Relaxed structures: Ni5Sb2 with Zn on 10 of 20 Ni sites and In on 2 of 8 Sb sites

The cell and atoms relaxed within their starting symmetry. The learned potential PET-MAD chose the sites of any additives.

The crystal (In2Ni10Sb6Zn10), relaxed in r2SCAN:
{"group": "P-1", "cell": {"a": 7.098, "b": 7.208, "c": 8.785, "alpha": 88.78, "beta": 89.26, "gamma": 74.28}, "sites": [["In", "2i", 0.2309, 0.5062, 0.4066], ["Ni", "2i", 0.0962, 0.8442, 0.8683], ["Ni", "2i", 0.1303, 0.8929, 0.3632], ["Ni", "2i", 0.3499, 0.5959, 0.1128], ["Ni", "2i", 0.3613, 0.1319, 0.3468], ["Ni", "2i", 0.3806, 0.6449, 0.6351], ["Sb", "2i", 0.2544, 0.0142, 0.6221], ["Sb", "2i", 0.2669, 0.4673, 0.8554], ["Sb", "2i", 0.2738, 0.9715, 0.1065], ["Zn", "2i", 0.0066, 0.7511, 0.606], ["Zn", "2i", 0.0111, 0.2377, 0.8625], ["Zn", "2i", 0.1397, 0.3641, 0.1471], ["Zn", "2i", 0.4772, 0.7573, 0.8765], ["Zn", "2i", 0.4924, 0.7426, 0.3841]]}
